Relaxed surfaces of VRuO2F6 (P1)

Miller indices refer to the conventional cell with roughly a = 5.0 Å, b = 5.4 Å, c = 5.5 Å, alpha = 119.5°, beta = 90.0°, gamma = 90.0°. A slab's termination, or an adsorbate's site, needn't be the most stable one. Unless it was free, the lattice is the bulk crystal's, which may come from another functional.

A (001) slab (36 F, 12 O, 6 Ru and 6 V atoms), relaxed in r2SCAN+rVV10 with the first 20 atoms held:
60
Lattice="5.316 0 0 -0.1562 9.8557 0 0 0 27.2279" pbc="T T F"
F 2.815 1.967 11.909
F 2.737 6.895 11.909
F 0.051 0.819 12.06
F -0.027 5.747 12.06
O 1.157 3.651 13.145
F 3.759 4.138 13.087
O 1.078 8.579 13.145
F 3.681 9.066 13.087
V 0.357 0.106 13.607
Ru 2.669 2.626 13.621
V 0.278 5.034 13.607
Ru 2.591 7.554 13.621
O 1.627 1.142 14.097
F 4.283 1.739 14.124
O 1.549 6.069 14.097
F 4.205 6.667 14.124
F 5.05 4.545 15.177
F 4.972 9.473 15.177
F 2.574 3.335 15.319
F 2.496 8.263 15.319
F 5.276 1.854 7.278
F 5.197 6.782 7.278
F 2.501 0.741 7.434
F 2.422 5.669 7.434
F 0.919 4.018 8.427
F 0.841 8.946 8.427
O 3.629 3.566 8.477
O 3.551 8.494 8.477
V 2.82 0.008 8.965
Ru 5.128 2.526 8.981
V 2.742 4.936 8.965
Ru 5.05 7.454 8.981
O 4.076 1.053 9.47
F 1.411 1.629 9.506
O 3.998 5.98 9.47
F 1.333 6.557 9.506
F 2.195 4.429 10.527
F 2.117 9.357 10.527
F 5.025 3.257 10.669
F 4.947 8.185 10.669
F 0.367 2.057 16.548
F 0.289 6.985 16.548
F 2.906 0.92 16.701
F 2.828 5.848 16.701
F 1.301 4.233 17.722
F 1.223 9.161 17.722
O 4.02 3.746 17.771
O 3.942 8.674 17.771
V 3.223 0.198 18.24
V 3.145 5.126 18.24
Ru 0.216 2.722 18.258
Ru 0.138 7.65 18.258
O 4.49 1.235 18.739
O 4.412 6.163 18.739
F 1.831 1.843 18.774
F 1.753 6.771 18.774
F 2.591 4.638 19.801
F 2.513 9.566 19.801
F 0.1 3.414 19.958
F 0.022 8.342 19.958

A (001) slab (60 F, 20 O, 10 Ru and 10 V atoms), relaxed in r2SCAN+rVV10 with the first 36 atoms held:
100
Lattice="5.316 0 0 -0.1562 9.8557 0 0 0 36.4858" pbc="T T F"
O 1.627 1.142 14.097
F 4.283 1.739 14.124
O 1.549 6.069 14.097
F 4.205 6.667 14.124
F 5.05 4.545 15.177
F 4.972 9.473 15.177
F 2.574 3.335 15.319
F 2.496 8.263 15.319
F 0.357 2.061 16.538
F 0.279 6.989 16.538
F 2.908 0.912 16.689
F 2.83 5.84 16.689
F 1.3 4.232 17.716
F 1.222 9.16 17.716
O 4.014 3.745 17.774
O 3.936 8.673 17.774
V 3.214 0.2 18.236
Ru 0.211 2.72 18.25
V 3.136 5.127 18.236
Ru 0.132 7.648 18.25
O 4.485 1.235 18.726
O 4.407 6.163 18.726
F 1.825 1.833 18.753
F 1.747 6.761 18.753
F 2.592 4.638 19.805
F 2.514 9.566 19.805
F 0.116 3.429 19.948
F 0.038 8.357 19.948
F 3.215 2.155 21.167
F 3.137 7.082 21.167
F 0.45 1.006 21.318
F 0.372 5.934 21.318
F 4.158 4.326 22.345
F 4.08 9.253 22.345
O 1.556 3.838 22.403
O 1.478 8.766 22.403
F 5.277 1.856 7.272
F 5.199 6.784 7.272
F 2.502 0.741 7.428
F 2.424 5.669 7.428
F 0.92 4.02 8.423
F 0.842 8.947 8.423
O 3.629 3.567 8.472
O 3.551 8.495 8.472
V 2.82 0.009 8.96
Ru 5.129 2.526 8.976
V 2.742 4.937 8.96
Ru 5.051 7.454 8.976
O 4.077 1.053 9.464
F 1.412 1.63 9.501
O 3.999 5.981 9.464
F 1.334 6.558 9.501
F 2.197 4.429 10.522
F 2.119 9.357 10.522
F 5.026 3.257 10.665
F 4.948 8.185 10.665
F 2.816 1.965 11.911
F 2.738 6.893 11.911
F 0.049 0.82 12.062
F -0.029 5.747 12.062
O 1.158 3.652 13.145
F 3.76 4.136 13.088
O 1.08 8.58 13.145
F 3.682 9.064 13.088
V 0.358 0.105 13.607
Ru 2.67 2.625 13.622
V 0.28 5.033 13.607
Ru 2.591 7.553 13.622
V 0.758 0.293 22.864
Ru 3.069 2.814 22.879
V 0.68 5.221 22.864
Ru 2.991 7.742 22.879
O 2.027 1.329 23.354
F 4.683 1.927 23.381
O 1.949 6.257 23.354
F 4.605 6.855 23.381
F 0.133 4.732 24.432
F 0.054 9.66 24.432
F 2.975 3.523 24.576
F 2.896 8.451 24.576
F 0.762 2.242 25.814
F 0.684 7.17 25.814
F 3.301 1.105 25.967
F 3.223 6.033 25.967
O 4.416 3.931 27.036
F 1.697 4.417 26.987
O 4.338 8.859 27.036
F 1.619 9.345 26.987
V 3.617 0.383 27.506
Ru 0.611 2.907 27.524
V 3.539 5.311 27.506
Ru 0.532 7.835 27.524
O 4.884 1.421 28.006
F 2.225 2.027 28.04
O 4.806 6.349 28.006
F 2.147 6.955 28.04
F 2.987 4.822 29.067
F 2.909 9.75 29.067
F 0.495 3.599 29.224
F 0.417 8.527 29.224
